Relaxed structures from a DFT study of Mg on Zr's site next to interstitial H in ZrO2 (P21/c)

They can include metastable forms, forms that only their symmetry keeps from distorting, and reference structures, such as a clean host or a free molecule. Many lattices were held, and may come from another functional. Learned potentials proposed many of the starting structures, and made any amorphous part.

A supercell with the defect (1 H, 1 Mg, 48 O and 23 Zr atoms, charge -1), relaxed in r2SCAN:
73
Lattice="-6.0151 5.2249 5.2704 -6.0151 -5.2249 5.2704 3.43 0 10.5114" pbc="T T T"
O -3.507 0.856 3.478
Zr -1.778 -0.26 3.746
Zr -4.683 2.399 4.156
Mg -4.785 -2.675 4.355
O -2.892 -1.822 4.394
O -1.116 1.252 5.157
O -0.598 -1.279 5.378
O -5.827 -1.219 5.42
O -5.75 3.978 5.373
O -3.945 -3.465 6.146
O -3.935 1.758 6.087
Zr -2.238 -2.414 6.338
Zr -2.198 2.83 6.38
Zr -5.118 0.228 6.782
Zr 0.035 0.205 6.793
O -3.372 -0.847 7.052
O -6.686 -3.877 7.801
O -6.696 1.342 7.777
O -1.543 1.341 7.785
O -6.186 -1.355 8.032
O -1.061 -1.345 8.011
O -6.203 3.871 8.007
O -4.363 -4.38 8.735
O -4.369 0.86 8.717
O 0.792 0.88 8.704
O -9.437 1.013 8.735
H -8.979 1.889 8.783
Zr -7.716 -0.278 9.012
Zr -2.636 -0.233 8.999
Zr 2.573 -0.153 8.989
Zr -5.531 -2.866 9.443
Zr -5.542 2.395 9.422
O -3.805 -1.756 9.71
O -8.969 -1.711 9.729
O -3.798 3.468 9.701
O -7.104 1.239 10.404
O -1.98 1.252 10.411
O -1.476 -1.279 10.64
O -6.625 -1.293 10.654
O -4.792 -3.501 11.348
O -4.783 1.731 11.338
O 0.331 1.743 11.354
Zr -3.061 2.84 11.636
Zr -3.034 -2.412 11.66
Zr -11.129 0.263 12.041
Zr -5.964 0.218 12.062
Zr -0.843 0.185 12.071
O -9.389 -0.87 12.347
O -4.264 -0.902 12.348
O 0.917 -0.865 12.319
O -4.255 4.33 12.346
O -2.428 -3.962 12.951
O -7.539 1.336 13.03
O -2.399 1.358 13.04
O -7.066 -1.354 13.283
O -1.949 -1.349 13.267
O -1.881 3.898 13.274
O -5.205 0.883 13.959
Zr -8.638 -0.22 14.255
Zr -3.47 -0.25 14.257
Zr -6.412 -2.848 14.703
Zr -6.378 2.404 14.67
O -4.708 -1.725 14.989
O -4.654 3.508 14.964
O -7.95 1.276 15.644
O -2.88 -3.937 15.687
O -2.819 1.297 15.652
O -7.509 -1.256 15.913
O -5.631 1.742 16.596
Zr -3.924 -2.409 16.881
Zr -3.899 2.855 16.86
Zr -6.851 0.245 17.294
O -5.123 -0.878 17.649

A supercell with the defect (1 H, 1 Mg, 48 O and 23 Zr atoms, charge -1), relaxed in HSE06:
73
Lattice="-6.0151 5.2249 5.2704 -6.0151 -5.2249 5.2704 3.43 0 10.5114" pbc="T T T"
O -3.497 0.873 3.457
Zr -1.779 -0.261 3.746
Zr -4.68 2.397 4.155
Mg -4.785 -2.666 4.367
O -2.898 -1.798 4.419
O -1.103 1.253 5.152
O -0.607 -1.281 5.387
O -5.846 -1.21 5.432
O -5.761 3.977 5.38
O -3.93 -3.486 6.136
O -3.922 1.738 6.066
Zr -2.242 -2.411 6.338
Zr -2.201 2.831 6.379
Zr -5.115 0.233 6.786
Zr 0.04 0.206 6.796
O -3.386 -0.868 7.075
O -6.674 -3.876 7.797
O -6.683 1.341 7.769
O -1.531 1.338 7.777
O -6.198 -1.354 8.041
O -1.073 -1.344 8.019
O -6.216 3.871 8.016
O -4.353 -4.362 8.718
O -4.357 0.881 8.698
O 0.803 0.897 8.684
O -9.42 1.02 8.713
H -8.973 1.892 8.762
Zr -7.718 -0.285 9.01
Zr -2.641 -0.235 8.997
Zr 2.572 -0.155 8.986
Zr -5.528 -2.867 9.448
Zr -5.54 2.393 9.425
O -8.976 -1.699 9.747
O -3.817 -1.737 9.732
O -3.81 3.486 9.721
O -7.093 1.239 10.395
O -1.968 1.252 10.402
O -1.489 -1.281 10.647
O -6.638 -1.294 10.662
O -4.782 -3.518 11.33
O -4.773 1.713 11.319
O 0.341 1.727 11.335
Zr -3.066 2.841 11.633
Zr -3.039 -2.408 11.659
Zr -11.126 0.266 12.045
Zr -5.962 0.22 12.063
Zr -0.839 0.186 12.074
O 0.906 -0.884 12.339
O -9.401 -0.891 12.367
O -4.281 -0.921 12.369
O -4.266 4.31 12.366
O -2.422 -3.969 12.934
O -7.528 1.335 13.022
O -2.388 1.358 13.031
O -7.079 -1.355 13.29
O -1.966 -1.338 13.267
O -1.892 3.898 13.28
O -5.195 0.902 13.939
Zr -8.642 -0.224 14.251
Zr -3.48 -0.25 14.256
Zr -6.408 -2.852 14.704
Zr -6.376 2.404 14.671
O -4.719 -1.71 15.008
O -4.666 3.526 14.984
O -7.938 1.275 15.633
O -2.809 1.301 15.644
O -2.877 -3.939 15.687
O -7.52 -1.258 15.918
O -5.622 1.725 16.577
Zr -3.929 -2.408 16.88
Zr -3.903 2.858 16.857
Zr -6.849 0.245 17.287
O -5.133 -0.895 17.666

A supercell with the defect (1 H, 1 Mg, 48 O and 23 Zr atoms, charge -1), relaxed in PBEsol:
73
Lattice="-6.0151 5.2249 5.2704 -6.0151 -5.2249 5.2704 3.43 0 10.5114" pbc="T T T"
O -3.505 0.851 3.474
Zr -1.774 -0.269 3.74
Zr -4.683 2.392 4.156
Mg -4.799 -2.685 4.347
O -2.878 -1.849 4.38
O -1.112 1.249 5.155
O -0.603 -1.279 5.379
O -5.835 -1.214 5.42
O -5.751 3.977 5.373
O -3.935 -3.475 6.143
O -3.929 1.752 6.078
Zr -2.23 -2.411 6.343
Zr -2.195 2.837 6.378
Zr -5.122 0.237 6.782
Zr 0.033 0.212 6.793
O -3.376 -0.854 7.051
O -6.685 -3.877 7.803
O -6.688 1.343 7.775
O -1.54 1.341 7.782
O -6.189 -1.357 8.03
O -1.064 -1.347 8.01
O -6.205 3.87 8.007
O -4.358 -4.376 8.729
O -4.361 0.866 8.709
O 0.795 0.883 8.699
O -9.414 1.016 8.722
H -8.965 1.919 8.837
Zr -7.717 -0.282 9.01
Zr -2.634 -0.239 8.995
Zr 2.574 -0.162 8.99
Zr -5.535 -2.873 9.443
Zr -5.543 2.387 9.423
O -3.81 -1.751 9.714
O -8.969 -1.714 9.732
O -3.804 3.473 9.708
O -7.098 1.236 10.405
O -1.978 1.251 10.409
O -1.479 -1.278 10.637
O -6.627 -1.294 10.656
O -4.787 -3.505 11.343
O -4.777 1.728 11.332
O 0.332 1.743 11.35
Zr -3.059 2.85 11.635
Zr -3.034 -2.403 11.655
Zr -11.132 0.268 12.043
Zr -5.965 0.222 12.061
Zr -0.847 0.193 12.068
O 0.912 -0.867 12.319
O -9.394 -0.877 12.353
O -4.273 -0.907 12.353
O -4.259 4.327 12.352
O -2.426 -3.956 12.954
O -7.537 1.337 13.031
O -2.396 1.363 13.039
O -7.068 -1.355 13.284
O -1.955 -1.339 13.258
O -1.884 3.9 13.275
O -5.2 0.889 13.952
Zr -3.472 -0.251 14.256
Zr -8.636 -0.228 14.255
Zr -6.414 -2.854 14.703
Zr -6.38 2.398 14.672
O -4.712 -1.722 14.993
O -4.659 3.512 14.968
O -7.949 1.276 15.644
O -2.888 -3.944 15.694
O -2.818 1.297 15.65
O -7.511 -1.252 15.913
O -5.627 1.739 16.586
Zr -3.926 -2.401 16.883
Zr -3.898 2.861 16.859
Zr -6.852 0.256 17.298
O -5.13 -0.882 17.654

A supercell with the defect (1 H, 1 Mg, 48 O and 23 Zr atoms, charge -1), relaxed in RPBE:
73
Lattice="-6.0151 5.2249 5.2704 -6.0151 -5.2249 5.2704 3.43 0 10.5114" pbc="T T T"
O -3.525 0.83 3.507
Zr -1.777 -0.265 3.746
Zr -4.686 2.397 4.156
Mg -4.799 -2.69 4.331
O -2.881 -1.849 4.366
O -1.129 1.249 5.164
O -0.587 -1.275 5.37
O -5.815 -1.217 5.41
O -5.737 3.982 5.367
O -3.953 1.788 6.115
O -3.964 -3.435 6.182
Zr -2.237 -2.411 6.337
Zr -2.194 2.834 6.38
Zr -5.119 0.229 6.779
Zr 0.031 0.209 6.792
O -3.35 -0.816 7.02
O -6.7 -3.874 7.809
O -6.705 1.344 7.78
O -1.555 1.345 7.792
O -6.171 -1.36 8.023
O -1.049 -1.349 8.002
O -6.19 3.868 8
O -4.387 0.828 8.746
O 0.776 0.852 8.73
O -4.383 -4.415 8.768
O -9.445 0.992 8.764
H -8.978 1.873 8.81
Zr -7.708 -0.283 9.01
Zr -2.632 -0.235 8.998
Zr 2.575 -0.158 8.989
Zr -5.532 -2.869 9.443
Zr -5.543 2.392 9.421
O -3.784 -1.788 9.677
O -8.953 -1.735 9.702
O -3.776 3.435 9.668
O -7.114 1.234 10.411
O -1.991 1.246 10.419
O -6.61 -1.292 10.648
O -1.462 -1.276 10.632
O -4.808 -3.472 11.377
O -4.8 1.762 11.365
O 0.316 1.77 11.381
Zr -3.057 2.845 11.633
Zr -3.03 -2.409 11.657
Zr -11.133 0.265 12.044
Zr -5.967 0.222 12.061
Zr -0.847 0.188 12.071
O -4.244 -0.871 12.314
O -9.369 -0.84 12.318
O 0.932 -0.838 12.292
O -4.235 4.361 12.313
O -2.424 -3.942 12.974
O -7.552 1.342 13.038
O -2.412 1.366 13.045
O -7.051 -1.358 13.276
O -1.936 -1.347 13.258
O -1.866 3.9 13.268
O -5.222 0.857 13.985
Zr -8.633 -0.223 14.254
Zr -3.467 -0.249 14.254
Zr -6.414 -2.852 14.705
Zr -6.381 2.401 14.669
O -4.637 3.481 14.935
O -4.69 -1.751 14.96
O -2.891 -3.944 15.692
O -7.964 1.273 15.653
O -2.832 1.293 15.656
O -7.494 -1.251 15.905
O -5.645 1.766 16.619
Zr -3.919 -2.406 16.881
Zr -3.897 2.857 16.861
Zr -6.851 0.251 17.296
O -5.106 -0.855 17.623
